Relaxed point defects in ZnInSbTe (R3m)

Each is one defect in a periodic cell, named by the atoms that it adds and removes. Nearby atoms may have rearranged, and its site needn't be the most stable one. Unless it was free, the lattice is the bulk crystal's, which may come from another functional.

One Te vacancy (In12Sb12Te11Zn12, charge -2), loosely relaxed in r2SCAN+rVV10:
47
Lattice="-8.957 2.5857 -7.2735 -2.2392 -9.0498 -7.2735 -11.1962 1.2928 7.2735" pbc="T T T"
Sb -11.123 -6.422 -11.945
In -11.132 -3.773 -11.024
Te -4.555 -7.75 -8.265
Te -8.991 -0.077 -8.262
Te -6.81 -3.938 -8.156
Te -15.563 -3.93 -8.085
Te -11.172 -3.9 -8.139
Zn -18.096 -5.198 -7.69
Zn -11.218 -1.329 -7.281
Zn -9.468 2.286 -7.174
Zn -13.362 -5.225 -7.071
Zn -9.018 -5.203 -7.1
Sb -17.89 -5.163 -4.946
Sb -4.492 -5.182 -4.717
Sb -15.678 -1.295 -4.699
Sb -11.203 -1.299 -4.661
Sb -6.736 -1.298 -4.721
Sb -13.443 2.584 -4.66
Sb -12.953 -5.462 -4.436
Sb -9.166 -5.293 -4.4
In -15.538 -6.355 -3.956
In -13.47 -2.759 -3.837
In -17.963 -2.614 -3.811
In -4.465 -2.574 -3.754
In -15.843 1.351 -3.841
In -6.737 -6.431 -3.684
In -8.938 -2.618 -3.685
In -11.171 1.307 -3.698
In -6.595 1.296 -3.748
In -10.659 -6.14 -1.882
Te -15.691 1.202 -0.951
Te -13.524 -2.552 -0.949
Te -4.493 -2.593 -0.881
Te -6.717 1.327 -0.865
Te -8.931 -2.466 -0.813
Te -11.21 1.284 -0.842
Zn -11.302 -4.006 -0.41
Zn -15.704 -3.869 -0.065
Zn -17.916 -0.041 -0.071
Zn -13.496 -0.035 -0.056
Zn -6.773 -3.921 -0.039
Zn -4.514 -0.001 -0.006
Zn -8.96 0.084 0.197
Sb -11.175 -3.859 2.332
Sb -13.42 0.01 2.551
Sb -8.966 0.565 2.828
In -11.035 -1.224 3.321

One Te vacancy (In12Sb12Te11Zn12, charge -1, atomic moments summing to 0.5 μB), relaxed in r2SCAN+rVV10:
47
Lattice="-8.957 2.5857 -7.2735 -2.2392 -9.0498 -7.2735 -11.1962 1.2928 7.2735" pbc="T T T"
Sb -11.143 -6.43 -11.966
In -11.148 -3.794 -11.028
Te -4.575 -7.753 -8.266
Te -9.004 -0.091 -8.266
Te -15.573 -3.923 -8.093
Te -11.181 -3.904 -8.144
Te -6.786 -3.924 -8.148
Zn -17.989 -5.157 -7.599
Zn -11.232 -1.335 -7.277
Zn -9.007 -5.199 -7.152
Zn -9.486 2.275 -7.196
Zn -13.333 -5.25 -7.084
Sb -17.904 -5.149 -4.901
Sb -4.485 -5.173 -4.718
Sb -15.679 -1.295 -4.692
Sb -11.203 -1.294 -4.661
Sb -6.727 -1.301 -4.725
Sb -13.447 2.586 -4.658
Sb -9.132 -5.271 -4.463
Sb -12.982 -5.435 -4.423
In -15.551 -6.374 -3.929
In -13.463 -2.734 -3.823
In -17.945 -2.606 -3.776
In -15.826 1.345 -3.827
In -6.629 1.287 -3.756
In -6.727 -6.428 -3.706
In -8.936 -2.609 -3.704
In -4.467 -2.576 -3.736
In -11.18 1.308 -3.694
In -10.743 -6.205 -2.128
Te -13.482 -2.589 -0.94
Te -4.505 -2.6 -0.871
Te -15.704 1.249 -0.944
Te -6.726 1.32 -0.871
Te -8.939 -2.48 -0.816
Te -11.219 1.278 -0.832
Zn -11.215 -3.96 -0.325
Zn -15.688 -3.88 -0.061
Zn -17.923 -0.022 -0.069
Zn -13.508 -0.043 -0.052
Zn -6.772 -3.919 -0.029
Zn -4.525 -0.01 0
Zn -8.966 0.126 0.186
Sb -11.166 -3.875 2.373
Sb -13.432 0.006 2.552
Sb -8.964 0.531 2.847
In -11.06 -1.224 3.345

One Sb vacancy (In12Sb11Te12Zn12, charge -3), relaxed in r2SCAN+rVV10:
47
Lattice="-8.957 2.5857 -7.2735 -2.2392 -9.0498 -7.2735 -11.1962 1.2928 7.2735" pbc="T T T"
Zn -10.948 -6.322 -13.969
In -11.493 -4.71 -11.646
Te -11.227 -3.86 -8.275
Te -15.666 -3.878 -8.16
Te -6.783 -3.917 -8.191
Te -4.433 -7.746 -8.067
Te -8.929 0.038 -8.073
Zn -9.1 -5.255 -7.361
Zn -6.773 -1.392 -7.251
Zn -4.589 -5.167 -7.238
Zn -17.893 -5.136 -7.243
Zn -13.363 -5.084 -7.236
Zn -11.142 -1.356 -7.237
Sb -9.045 -5.221 -4.73
Sb -15.681 -1.294 -4.667
Sb -18.23 -5.269 -4.642
Sb -4.415 -5.143 -4.634
Sb -13.524 -5.013 -4.613
Sb -20.401 -1.52 -4.643
Sb -6.67 -1.253 -4.645
Sb -11.086 -0.964 -4.606
Sb -13.099 2.522 -4.606
In -7.584 1.454 -4.362
In -11.329 -6.537 -3.773
In -6.729 -6.452 -3.807
In -17.996 -2.629 -3.792
In -8.958 -2.601 -3.805
In -4.414 -2.54 -3.68
In -13.308 -2.398 -3.656
In -15.453 1.314 -3.658
In -15.833 -6.342 -3.645
In -10.462 1.719 -3.496
Te -6.718 1.258 -1.008
Te -11.145 -6.436 -0.916
Te -8.949 -2.58 -0.884
Te -13.437 -2.555 -0.807
Te -4.457 -2.569 -0.82
Te -15.647 1.27 -0.807
Te -11.142 1.318 -0.684
Zn -11.152 -3.886 0.032
Zn -6.713 -3.879 -0.031
Zn -8.836 0.013 0.041
Zn -4.508 0.082 0.036
Zn -13.422 0.004 0.092
Sb -8.869 -0.151 2.663
Sb -13.323 0.07 2.705
In -11.176 -1.491 3.623

One Sb vacancy (In12Sb11Te12Zn12, charge +1), relaxed in r2SCAN+rVV10:
47
Lattice="-8.957 2.5857 -7.2735 -2.2392 -9.0498 -7.2735 -11.1962 1.2928 7.2735" pbc="T T T"
In -11.239 -4.419 -10.963
Te -4.517 -7.731 -8.121
Te -15.71 -3.902 -8.145
Te -11.217 -3.912 -8.105
Te -8.957 -0.052 -8.124
Te -6.713 -3.878 -8.025
Zn -17.931 -5.18 -7.284
Zn -11.255 -1.282 -7.273
Zn -13.463 -5.172 -7.228
Zn -9.005 -5.191 -7.248
Zn -4.448 -5.145 -7.211
Zn -6.685 -1.287 -7.209
Sb -9.043 -5.217 -4.651
Sb -18.173 -5.095 -4.651
Sb -15.635 -1.265 -4.696
Sb -11.082 -1.018 -4.656
Sb -13.149 2.559 -4.657
Sb -4.371 -5.248 -4.609
Sb -13.54 -5.035 -4.621
Sb -20.223 -1.561 -4.648
Sb -6.738 -1.17 -4.607
In -11.351 -6.552 -3.802
In -6.736 -6.451 -3.761
In -8.969 -2.604 -3.754
In -15.85 -6.387 -3.737
In -4.431 -2.557 -3.72
In -7.185 1.516 -3.678
In -10.565 1.667 -3.698
In -17.842 -2.541 -3.602
In -13.323 -2.41 -3.647
In -15.475 1.312 -3.649
Te -11.226 -6.482 -0.899
Te -8.993 -2.608 -0.868
Te -4.519 -2.607 -0.868
Te -11.131 1.33 -0.859
Te -13.419 -2.549 -0.812
Te -15.643 1.287 -0.811
Te -6.757 1.296 -0.822
Zn -6.779 -3.918 -0.054
Zn -11.21 -3.894 -0.006
Zn -4.492 -0.054 -0.003
Zn -13.387 0.032 0
Zn -8.972 -0.029 0.042
Sb -8.898 -0.155 2.647
Sb -13.349 0.051 2.616
In -11.219 -1.487 3.534
Zn -11.233 1.266 6.588

One Sb vacancy (In12Sb11Te12Zn12, charge -1), relaxed in r2SCAN+rVV10:
47
Lattice="-8.957 2.5857 -7.2735 -2.2392 -9.0498 -7.2735 -11.1962 1.2928 7.2735" pbc="T T T"
In -11.544 -4.379 -11.029
Te -4.497 -7.721 -8.099
Te -15.716 -3.907 -8.146
Te -6.77 -3.915 -8.149
Te -11.226 -3.835 -8.12
Te -8.934 -0.042 -8.104
Zn -9.057 -5.234 -7.286
Zn -17.911 -5.227 -7.232
Zn -13.426 -5.129 -7.232
Zn -4.505 -5.095 -7.228
Zn -6.662 -1.366 -7.231
Zn -11.248 -1.281 -7.151
Sb -9.083 -5.24 -4.67
Sb -15.685 -1.295 -4.686
Sb -18.264 -5.249 -4.631
Sb -4.498 -5.097 -4.627
Sb -13.528 -4.989 -4.614
Sb -20.397 -1.564 -4.628
Sb -6.669 -1.344 -4.629
Sb -11.066 -0.885 -4.565
Sb -13.029 2.501 -4.565
In -11.377 -6.562 -3.791
In -6.772 -6.484 -3.787
In -9.006 -2.616 -3.785
In -7.331 1.252 -3.768
In -15.845 -6.32 -3.726
In -17.973 -2.622 -3.744
In -4.341 -2.5 -3.709
In -13.294 -2.358 -3.689
In -15.421 1.311 -3.696
In -10.212 1.871 -3.675
Te -11.202 -6.474 -0.881
Te -9 -2.611 -0.872
Te -6.699 1.242 -0.852
Te -11.063 1.373 -0.869
Te -4.491 -2.591 -0.85
Te -13.434 -2.526 -0.832
Te -15.62 1.255 -0.835
Zn -11.236 -3.863 0.046
Zn -6.765 -3.91 -0.044
Zn -8.921 -0.017 0.039
Zn -13.338 0.052 0.007
Zn -4.496 -0.047 0.122
Sb -13.26 0.107 2.633
Sb -8.859 -0.163 2.655
In -11.167 -1.514 3.542
Zn -11.21 1.278 6.63

One Sb vacancy (In12Sb11Te12Zn12, charge -2, atomic moments summing to 0.6 μB), relaxed in r2SCAN+rVV10:
47
Lattice="-8.957 2.5857 -7.2735 -2.2392 -9.0498 -7.2735 -11.1962 1.2928 7.2735" pbc="T T T"
Zn -10.982 -6.341 -14.016
In -11.482 -4.644 -11.508
Te -11.228 -3.888 -8.296
Te -15.677 -3.88 -8.157
Te -6.784 -3.924 -8.168
Te -4.399 -7.758 -8.035
Te -8.915 0.067 -8.039
Zn -9.101 -5.258 -7.357
Zn -13.383 -5.104 -7.261
Zn -11.144 -1.353 -7.264
Zn -17.885 -5.165 -7.231
Zn -4.574 -5.163 -7.234
Zn -6.754 -1.389 -7.24
Sb -9.069 -5.232 -4.711
Sb -15.686 -1.295 -4.667
Sb -18.201 -5.271 -4.625
Sb -4.427 -5.128 -4.632
Sb -13.51 -5.014 -4.623
Sb -20.379 -1.494 -4.625
Sb -6.656 -1.265 -4.637
Sb -11.083 -1.004 -4.634
Sb -13.139 2.542 -4.636
In -7.529 1.434 -4.252
In -6.737 -6.439 -3.799
In -17.995 -2.635 -3.762
In -8.944 -2.609 -3.798
In -11.35 -6.548 -3.735
In -4.395 -2.533 -3.681
In -13.32 -2.4 -3.658
In -15.468 1.306 -3.664
In -15.801 -6.355 -3.638
In -10.509 1.699 -3.63
Te -6.742 1.269 -1.03
Te -11.16 -6.443 -0.851
Te -8.955 -2.585 -0.881
Te -13.438 -2.554 -0.813
Te -4.454 -2.575 -0.825
Te -15.649 1.271 -0.816
Te -11.131 1.334 -0.774
Zn -11.167 -3.859 0.045
Zn -6.716 -3.881 -0.03
Zn -13.407 0.016 0.045
Zn -8.875 0.012 0.009
Zn -4.506 0.066 0.008
Sb -8.867 -0.137 2.646
Sb -13.305 0.079 2.67
In -11.17 -1.457 3.633

One Sb vacancy (In12Sb11Te12Zn12, charge -4, atomic moments summing to 0.5 μB), relaxed in r2SCAN+rVV10:
47
Lattice="-8.957 2.5857 -7.2735 -2.2392 -9.0498 -7.2735 -11.1962 1.2928 7.2735" pbc="T T T"
Zn -11.073 -6.395 -13.926
In -11.3 -4.795 -11.531
Te -15.642 -3.884 -8.167
Te -11.215 -3.885 -8.245
Te -6.755 -3.898 -8.166
Te -4.469 -7.777 -8.085
Te -8.97 0.02 -8.082
Zn -9.07 -5.237 -7.327
Zn -4.575 -5.204 -7.214
Zn -17.878 -5.126 -7.249
Zn -13.358 -5.137 -7.247
Zn -11.181 -1.388 -7.24
Zn -6.791 -1.358 -7.216
Sb -18.14 -5.272 -4.65
Sb -8.942 -5.159 -4.704
Sb -15.695 -1.302 -4.669
Sb -4.291 -5.24 -4.614
Sb -13.469 -5.092 -4.622
Sb -20.358 -1.433 -4.642
Sb -6.685 -1.091 -4.615
Sb -11.158 -1.035 -4.624
Sb -13.189 2.492 -4.621
In -7.562 1.666 -4.245
In -6.652 -6.474 -3.821
In -17.998 -2.63 -3.794
In -8.933 -2.518 -3.818
In -11.205 -6.459 -3.72
In -15.781 -6.384 -3.659
In -4.523 -2.608 -3.749
In -13.353 -2.471 -3.681
In -15.537 1.313 -3.688
In -10.53 1.675 -3.65
Te -6.732 1.28 -0.97
Te -11.153 -6.438 -0.882
Te -8.941 -2.556 -0.889
Te -4.475 -2.581 -0.855
Te -13.44 -2.577 -0.824
Te -15.664 1.278 -0.83
Te -11.183 1.297 -0.76
Zn -11.13 -3.874 0.035
Zn -6.708 -3.878 -0.032
Zn -8.886 0.044 0.034
Zn -4.55 0.06 0.036
Zn -13.426 -0.001 0.075
Sb -8.909 -0.056 2.659
Sb -13.395 0.024 2.694
In -11.18 -1.419 3.617

One Zn vacancy (In12Sb12Te12Zn11, charge -2), relaxed in r2SCAN+rVV10:
47
Lattice="-8.957 2.5857 -7.2735 -2.2392 -9.0498 -7.2735 -11.1962 1.2928 7.2735" pbc="T T T"
Sb -11.196 -6.461 -12.313
In -11.168 -4.029 -11.002
Te -4.451 -7.808 -8.07
Te -15.644 -3.881 -8.123
Te -11.206 -3.912 -8.127
Te -6.721 -3.883 -8.125
Te -8.981 0.047 -8.072
Zn -4.535 -5.269 -7.3
Zn -8.964 -5.181 -7.287
Zn -17.943 -5.108 -7.307
Zn -11.13 -1.314 -7.315
Zn -6.827 -1.298 -7.299
Zn -13.432 -5.194 -7.241
Sb -17.917 -5.188 -4.677
Sb -8.939 -5.161 -4.669
Sb -4.421 -5.169 -4.67
Sb -20.167 -1.291 -4.677
Sb -15.664 -1.285 -4.661
Sb -11.197 -1.26 -4.675
Sb -6.689 -1.239 -4.669
Sb -13.406 2.568 -4.669
Sb -13.438 -5.19 -4.624
In -6.676 -6.46 -3.72
In -17.921 -2.593 -3.715
In -13.413 -2.583 -3.676
In -8.933 -2.552 -3.72
In -4.463 -2.573 -3.698
In -15.664 1.315 -3.677
In -11.058 1.37 -3.727
In -6.837 1.399 -3.729
In -15.707 -6.449 -3.593
In -11.162 -6.441 -3.608
Te -11.213 1.283 -0.853
Te -6.752 1.293 -0.855
Te -11.209 -6.476 -0.812
Te -13.441 -2.616 -0.826
Te -8.937 -2.566 -0.849
Te -4.462 -2.578 -0.839
Te -15.699 1.299 -0.828
Zn -11.149 -3.944 -0.033
Zn -6.699 -3.876 -0.011
Zn -13.474 -0.026 0.006
Zn -8.978 0.004 0.03
Zn -4.465 0.062 -0.034
Sb -13.399 0.02 2.624
Sb -8.976 0.012 2.647
In -11.196 -1.329 3.678

One In vacancy (In11Sb12Te12Zn12, charge -3), relaxed in r2SCAN+rVV10:
47
Lattice="-8.957 2.5857 -7.2735 -2.2392 -9.0498 -7.2735 -11.1962 1.2928 7.2735" pbc="T T T"
Sb -11.159 -6.443 -11.931
In -11.169 -3.839 -10.942
Te -4.454 -7.778 -8.167
Te -8.96 0.023 -8.169
Te -15.668 -3.905 -8.115
Te -11.195 -3.893 -8.103
Te -6.725 -3.888 -8.117
Zn -18.03 -5.114 -7.299
Zn -15.731 -1.335 -7.25
Zn -11.182 -1.303 -7.277
Zn -13.467 -5.211 -7.086
Zn -8.932 -5.162 -7.067
Sb -17.842 -5.2 -4.677
Sb -4.5 -5.203 -4.675
Sb -11.189 -1.321 -4.659
Sb -6.758 -1.294 -4.68
Sb -20.138 -1.225 -4.68
Sb -13.454 2.602 -4.656
Sb -15.64 -1.274 -4.632
Sb -12.937 -5.506 -4.534
Sb -9.34 -5.396 -4.499
In -15.47 -6.401 -3.812
In -6.855 -6.378 -3.752
In -13.433 -2.821 -3.842
In -8.948 -2.751 -3.756
In -15.875 1.409 -3.842
In -17.913 -2.589 -3.73
In -4.487 -2.588 -3.732
In -11.199 1.288 -3.717
In -6.67 1.297 -3.666
Te -11.195 -6.471 -1.018
Te -13.434 -2.627 -0.914
Te -4.492 -2.601 -0.859
Te -15.702 1.309 -0.912
Te -11.231 1.268 -0.868
Te -8.971 -2.578 -0.84
Te -6.718 1.293 -0.828
Zn -13.323 -7.699 -0.016
Zn -11.209 -4.018 -0.027
Zn -15.66 -3.902 -0.031
Zn -17.921 0.017 -0.036
Zn -13.491 -0.039 -0.05
Zn -4.47 0.003 0
Zn -9 -0.023 0.182
Sb -13.437 -0.005 2.576
Sb -8.996 0.59 2.734
In -11.035 -1.157 3.46

One In vacancy (In11Sb12Te12Zn12, charge -2, atomic moments summing to 0.5 μB), relaxed in r2SCAN+rVV10:
47
Lattice="-8.957 2.5857 -7.2735 -2.2392 -9.0498 -7.2735 -11.1962 1.2928 7.2735" pbc="T T T"
Sb -11.13 -6.429 -11.937
In -11.2 -3.817 -10.97
Te -4.434 -7.773 -8.153
Te -8.948 0.042 -8.152
Te -15.669 -3.915 -8.092
Te -11.213 -3.874 -8.13
Te -6.757 -3.906 -8.117
Zn -18.031 -5.14 -7.289
Zn -15.733 -1.338 -7.251
Zn -11.171 -1.296 -7.282
Zn -8.994 -5.198 -7.213
Zn -13.451 -5.214 -7.093
Sb -17.81 -5.23 -4.672
Sb -4.553 -5.179 -4.675
Sb -6.765 -1.36 -4.676
Sb -11.217 -1.3 -4.663
Sb -20.147 -1.178 -4.667
Sb -13.447 2.565 -4.662
Sb -9.305 -5.381 -4.596
Sb -15.675 -1.295 -4.632
Sb -12.876 -5.47 -4.541
In -15.429 -6.398 -3.776
In -13.459 -2.804 -3.826
In -15.873 1.38 -3.828
In -6.87 -6.458 -3.702
In -9.028 -2.731 -3.7
In -17.959 -2.615 -3.738
In -4.469 -2.579 -3.696
In -11.166 1.306 -3.706
In -6.665 1.254 -3.695
Te -11.163 -6.447 -1.009
Te -13.449 -2.622 -0.904
Te -15.708 1.291 -0.905
Te -11.228 1.268 -0.866
Te -6.718 1.267 -0.854
Te -8.98 -2.577 -0.816
Te -4.486 -2.597 -0.842
Zn -13.49 -0.038 -0.06
Zn -13.299 -7.682 -0.018
Zn -11.222 -4.002 -0.009
Zn -15.677 -3.896 -0.034
Zn -17.927 0.001 -0.037
Zn -4.458 0.01 -0.007
Zn -8.998 -0.009 0.177
Sb -13.408 0.013 2.571
Sb -8.935 0.631 2.728
In -11.015 -1.117 3.5

One interstitial Te atom (In12Sb12Te13Zn12, charge -2), loosely relaxed in r2SCAN+rVV10:
49
Lattice="-8.957 2.5857 -7.2735 -2.2392 -9.0498 -7.2735 -11.1962 1.2928 7.2735" pbc="T T T"
Sb -11.125 -6.425 -12.074
In -11.235 -3.852 -11.05
Te -15.796 -4.1 -8.198
Te -11.217 -3.789 -8.19
Te -6.796 -3.926 -8.053
Zn -13.402 -5.103 -7.352
Zn -17.99 -5.324 -7.313
Zn -9.045 -5.226 -7.291
Zn -11.787 -1.231 -7.31
Zn -16.393 -1.71 -7.132
Sb -11.171 -1.27 -4.768
Sb -13.404 2.597 -4.775
Sb -17.883 -5.216 -4.686
Sb -8.983 -5.185 -4.697
Sb -13.405 -5.103 -4.741
Sb -20.171 -1.241 -4.687
Sb -4.453 -4.94 -4.606
Sb -15.82 -1.376 -4.589
Sb -6.501 -1.394 -4.604
In -6.673 -6.421 -3.796
In -8.898 -2.567 -3.795
In -6.716 1.238 -3.776
In -11.127 1.336 -3.845
In -11.216 -6.471 -3.72
In -13.419 -2.522 -3.737
In -15.611 1.278 -3.742
In -15.586 -6.369 -3.595
In -18.044 -2.663 -3.599
In -4.216 -2.438 -3.302
Te -2.471 -1.429 -1.039
Te -11.007 1.4 -0.978
Te -11.134 -6.425 -0.883
Te -9.206 -2.58 -0.925
Te -13.399 -2.344 -0.891
Te -15.452 1.204 -0.893
Te -6.649 1.226 -0.917
Te -15.331 -5.891 -0.831
Te -19.491 1.296 -0.832
Te -5.368 -3.109 -0.69
Zn -8.879 -0.007 -0.079
Zn -11.363 -3.864 -0.04
Zn -15.583 -3.492 0.049
Zn -4.723 -0.557 -0.043
Zn -13.139 0.177 -0.038
Zn -17.538 -0.119 0.051
Sb -8.881 -0.001 2.531
Sb -13.264 0.102 2.55
In -11.068 -1.258 3.674
Zn -11.18 1.296 7.11

One interstitial Te atom (In12Sb12Te13Zn12, charge -1, atomic moments summing to 0.6 μB), loosely relaxed in r2SCAN+rVV10:
49
Lattice="-8.957 2.5857 -7.2735 -2.2392 -9.0498 -7.2735 -11.1962 1.2928 7.2735" pbc="T T T"
Sb -11.1 -6.402 -12.054
In -11.202 -3.842 -11.019
Te -15.743 -4.098 -8.179
Te -11.191 -3.806 -8.173
Te -6.737 -3.899 -8.064
Te -8.444 0.109 -8.102
Zn -13.364 -5.146 -7.352
Zn -17.915 -5.339 -7.275
Zn -8.977 -5.176 -7.282
Zn -11.837 -1.324 -7.261
Zn -16.43 -1.74 -7.109
Sb -11.179 -1.278 -4.75
Sb -17.859 -5.217 -4.658
Sb -8.951 -5.168 -4.694
Sb -13.385 -5.125 -4.747
Sb -20.153 -1.223 -4.661
Sb -13.42 2.592 -4.746
Sb -4.446 -5.009 -4.618
Sb -15.794 -1.36 -4.599
Sb -6.567 -1.34 -4.627
In -11.117 1.339 -3.884
In -6.675 -6.432 -3.773
In -8.906 -2.565 -3.774
In -11.182 -6.447 -3.715
In -13.422 -2.55 -3.742
In -15.643 1.29 -3.737
In -6.702 1.271 -3.742
In -15.561 -6.41 -3.634
In -18.016 -2.65 -3.613
In -4.276 -2.455 -3.462
Te -2.697 -1.486 -1.07
Te -11.041 1.383 -1.012
Te -10.981 -6.352 -0.882
Te -9.17 -2.538 -0.906
Te -13.409 -2.41 -0.898
Te -15.499 1.211 -0.896
Te -6.677 1.268 -0.897
Te -15.253 -6.073 -0.849
Te -5.367 -3.113 -0.734
Zn -13.156 -7.632 -0.127
Zn -8.911 0.042 -0.067
Zn -13.179 0.134 -0.086
Zn -11.326 -3.812 -0.004
Zn -15.58 -3.632 0.04
Zn -4.894 -0.549 0.027
Zn -17.646 -0.048 0.027
Sb -8.9 0.028 2.538
Sb -13.283 0.08 2.5
In -11.09 -1.228 3.655

One interstitial Sb atom (In12Sb13Te12Zn12, charge +1), loosely relaxed in r2SCAN+rVV10:
49
Lattice="-8.957 2.5857 -7.2735 -2.2392 -9.0498 -7.2735 -11.1962 1.2928 7.2735" pbc="T T T"
Sb -11.201 -6.437 -11.944
In -11.105 -3.856 -11.005
Te -4.633 -8.143 -8.194
Te -15.754 -3.843 -8.193
Te -11.379 -3.757 -8.161
Te -7.249 -3.929 -8.105
Te -8.901 0.008 -8.107
Zn -5.155 -5.705 -7.859
Zn -17.957 -5.145 -7.306
Zn -8.947 2.562 -7.258
Zn -9.392 -5.236 -7.247
Zn -13.547 -5.001 -7.233
Zn -6.694 -1.349 -7.245
Zn -11.124 -1.241 -7.25
Zn -15.643 -1.388 -7.14
Sb -17.923 -5.131 -4.689
Sb -9.064 -5.093 -4.668
Sb -11.113 -1.232 -4.651
Sb -13.462 -5.103 -4.613
Sb -4.416 -5.063 -4.583
Sb -6.651 -1.284 -4.638
Sb -20.081 -1.224 -4.639
Sb -13.436 2.618 -4.637
Sb -15.651 -1.302 -4.514
In -6.793 -6.394 -3.815
In -15.7 -6.459 -3.749
In -11.237 -6.44 -3.653
In -15.675 1.334 -3.662
In -11.19 1.35 -3.658
In -6.717 1.319 -3.71
In -17.925 -2.591 -3.617
In -13.337 -2.528 -3.643
In -8.895 -2.531 -3.639
In -4.435 -2.497 -3.498
Te -12.663 -2.204 -0.895
Te -6.784 1.288 -0.854
Te -11.239 -6.45 -0.823
Te -8.772 -2.571 -0.798
Te -15.66 1.332 -0.828
Te -11.076 1.526 -0.826
Te -4.498 -2.656 -0.692
Zn -8.973 0.009 -0.004
Zn -13.272 0.325 0.007
Zn -10.883 -3.962 0.069
Zn -4.685 -0.12 0.06
Sb -15.253 -2.333 0.204
Sb -13.41 0.009 2.599
Sb -8.932 0.048 2.601
In -11.153 -1.219 3.603

One interstitial Sb atom (In12Sb13Te12Zn12, charge +3), relaxed in r2SCAN+rVV10:
49
Lattice="-8.957 2.5857 -7.2735 -2.2392 -9.0498 -7.2735 -11.1962 1.2928 7.2735" pbc="T T T"
Sb -11.078 -6.399 -11.957
In -11.155 -3.84 -10.865
Te -15.694 -3.999 -8.155
Te -6.73 -3.888 -8.21
Te -4.452 -7.748 -8.078
Te -11.18 -3.877 -8.054
Te -8.937 0.008 -8.079
Zn -8.903 -5.142 -7.36
Zn -11.193 -1.278 -7.396
Zn -17.951 -5.252 -7.306
Zn -13.424 -5.193 -7.282
Sb -11.48 -1.101 -4.798
Sb -13.412 2.238 -4.795
Sb -17.869 -5.269 -4.702
Sb -8.928 -5.161 -4.702
Sb -4.503 -5.187 -4.683
Sb -13.344 -5.113 -4.677
Sb -15.792 -1.363 -4.748
Sb -6.738 -1.316 -4.685
Sb -20.208 -1.207 -4.698
In -6.752 -6.896 -3.782
In -18.046 -2.666 -3.795
In -9.346 -2.409 -3.791
In -4.134 -2.391 -3.85
In -13.555 -2.565 -3.669
In -15.72 1.176 -3.668
In -11.182 -6.455 -3.587
In -15.576 -6.357 -3.628
In -6.665 1.297 -3.593
In -11.027 1.388 -3.643
Sb -6.726 -3.889 -3.142
Te -4.446 -2.56 -0.971
Te -9.069 -2.544 -0.886
Te -11.173 1.306 -0.862
Te -11.185 -6.456 -0.791
Te -13.491 -2.573 -0.844
Te -15.691 1.241 -0.843
Te -6.708 1.302 -0.783
Zn -15.746 -3.861 -0.073
Zn -6.778 -3.913 -0.072
Zn -17.932 -0.074 -0.075
Zn -13.427 0.004 -0.11
Zn -4.457 0.004 -0.117
Zn -11.284 -3.868 -0.029
Zn -8.972 0.014 -0.012
Sb -13.137 0.17 2.486
Sb -8.861 0.051 2.595
In -11.05 -1.262 3.645
Zn -11.182 1.29 7.254

One interstitial Sb atom (In12Sb13Te12Zn12, charge -1), loosely relaxed in r2SCAN+rVV10:
49
Lattice="-8.957 2.5857 -7.2735 -2.2392 -9.0498 -7.2735 -11.1962 1.2928 7.2735" pbc="T T T"
Sb -11.115 -6.388 -11.977
In -11.175 -3.818 -10.937
Te -14.039 -1.518 -8.193
Te -4.336 -7.584 -8.126
Te -11.068 -3.836 -8.091
Te -8.612 0.042 -8.139
Te -15.919 -4.19 -7.961
Te -6.721 -3.931 -8.022
Zn -13.406 -5.083 -7.288
Zn -10.897 -1.172 -7.344
Zn -18.137 -5.383 -7.187
Zn -8.961 -5.198 -7.223
Zn -16.272 -1.506 -7.056
Sb -13.372 -5.103 -4.687
Sb -4.4 -5.031 -4.67
Sb -20.128 -1.263 -4.658
Sb -11.115 -1.206 -4.743
Sb -17.914 -5.167 -4.593
Sb -8.883 -5.156 -4.609
Sb -6.637 -1.298 -4.614
Sb -13.382 2.791 -4.593
Sb -15.76 -1.237 -4.548
In -13.392 -2.481 -3.839
In -11.14 1.386 -3.802
In -15.603 -6.419 -3.708
In -11.15 -6.406 -3.677
In -8.934 -2.552 -3.684
In -4.249 -2.395 -3.73
In -15.596 1.395 -3.701
In -17.943 -2.584 -3.564
In -6.714 1.288 -3.644
In -6.606 -6.277 -3.477
Sb -3.504 -1.876 -1.087
Te -11.051 1.408 -0.958
Te -13.414 -2.478 -0.95
Te -11.185 -6.417 -0.839
Te -9.145 -2.527 -0.839
Te -15.604 1.201 -0.849
Te -6.706 1.304 -0.808
Zn -13.23 0.101 -0.173
Zn -13.372 -7.72 -0.038
Zn -15.566 -3.771 0.003
Zn -11.321 -3.836 0.004
Zn -17.766 -0.082 0.047
Zn -8.942 0.045 0.008
Zn -4.413 0.232 0.09
Sb -13.234 0.116 2.403
Sb -8.899 0.061 2.605
In -11.121 -1.251 3.572

One interstitial Sb atom (In12Sb13Te12Zn12, charge -3), loosely relaxed in r2SCAN+rVV10:
49
Lattice="-8.957 2.5857 -7.2735 -2.2392 -9.0498 -7.2735 -11.1962 1.2928 7.2735" pbc="T T T"
Sb -11.296 -6.039 -11.736
In -8.794 -4.657 -9.738
Te -4.52 -7.822 -8.06
Te -9.134 -0.004 -8.09
Te -15.67 -3.811 -8.045
Te -11.308 -3.947 -7.927
Zn -13.508 -5.181 -7.167
Zn -17.913 -5.041 -7.213
Zn -11.349 -1.384 -7.212
Zn -9.241 -5.416 -6.967
Zn -9.105 2.495 -7.029
Sb -6.859 -4.278 -6.874
Zn -4.521 -5.459 -6.729
Sb -15.472 -1.073 -4.963
In -17.956 -2.236 -4.657
Sb -6.736 -1.292 -4.732
Sb -13.471 -5.193 -4.556
Sb -17.98 -5.084 -4.594
Sb -11.295 -1.22 -4.603
Sb -13.496 2.693 -4.641
Sb -8.998 -5.332 -4.358
Sb -3.776 -5.653 -4.222
In -4.56 -2.928 -3.952
In -9.03 -2.598 -3.813
In -6.445 -6.331 -3.665
In -6.912 1.295 -3.733
In -15.735 1.408 -3.676
In -11.18 1.417 -3.718
In -15.758 -6.453 -3.624
In -13.53 -2.574 -3.641
In -11.304 -6.566 -3.468
Te -17.262 -1.633 -1.888
Te -4.404 -2.503 -1.046
Te -9.022 -2.597 -0.912
Te -13.644 -2.562 -0.824
Te -6.868 1.143 -0.789
Te -11.27 1.3 -0.827
Te -15.639 1.536 -0.833
Te -11.329 -6.48 -0.671
Zn -6.603 -3.739 -0.278
Zn -11.365 -3.756 -0.089
Zn -18.01 0.182 -0.085
Zn -9.092 -0.083 0.023
Zn -13.502 0.044 -0.003
Zn -4.546 -0.028 0.024
Sb -11.647 -3.953 2.493
Sb -13.585 0.022 2.601
Sb -9.129 -0.05 2.654
In -11.379 -1.406 3.561
